Relaxed structures from a DFT study of perovskite CaZrO3; (001) film at +1% biaxial strain

They can include metastable forms, forms that only their symmetry keeps from distorting, and reference structures, such as a clean host or a free molecule. Many lattices were held, and may come from another functional. Learned potentials proposed many of the starting structures, and made any amorphous part.

A crystal, started in the perovskite structure (CaZrO3), relaxed in PBEsol while clamped as a (001) film:
{"group": "P2_1/m", "cell": {"a": 5.557, "b": 8.062, "c": 5.754, "beta": 90.89}, "sites": [["Ca", "2e", 0.0125, 0.25, 0.449], ["Ca", "2e", 0.4838, 0.25, 0.9485], ["O", "2e", 0.1072, 0.75, 0.9604], ["O", "2e", 0.3932, 0.75, 0.4566], ["O", "4f", 0.1978, 0.0564, 0.7002], ["O", "4f", 0.3028, 0.0593, 0.1999], ["Zr", "2a", 0, 0, 0], ["Zr", "2d", 0.5, 0, 0.5]]}

A crystal, started in the perovskite structure (CaZrO3), relaxed in r2SCAN+rVV10 while clamped as a (001) film:
{"group": "P2_1/m", "cell": {"a": 5.569, "b": 8.079, "c": 5.767, "beta": 90.89}, "sites": [["Ca", "2e", 0.0121, 0.25, 0.4487], ["Ca", "2e", 0.4843, 0.25, 0.9484], ["O", "2e", 0.1067, 0.75, 0.9606], ["O", "2e", 0.3937, 0.75, 0.457], ["O", "4f", 0.197, 0.0558, 0.6997], ["O", "4f", 0.3035, 0.0586, 0.1994], ["Zr", "2a", 0, 0, 0], ["Zr", "2d", 0.5, 0, 0.5]]}

A crystal, started in the perovskite structure (CaZrO3), relaxed in LDA while clamped as a (001) film:
{"group": "P2_1/m", "cell": {"a": 5.499, "b": 7.988, "c": 5.709, "beta": 90.89}, "sites": [["Ca", "2e", 0.0136, 0.25, 0.4467], ["Ca", "2e", 0.4826, 0.25, 0.9463], ["O", "2e", 0.1103, 0.75, 0.9586], ["O", "2e", 0.3901, 0.75, 0.4547], ["O", "4f", 0.1968, 0.0582, 0.6996], ["O", "4f", 0.3038, 0.0614, 0.1993], ["Zr", "2a", 0, 0, 0], ["Zr", "2d", 0.5, 0, 0.5]]}
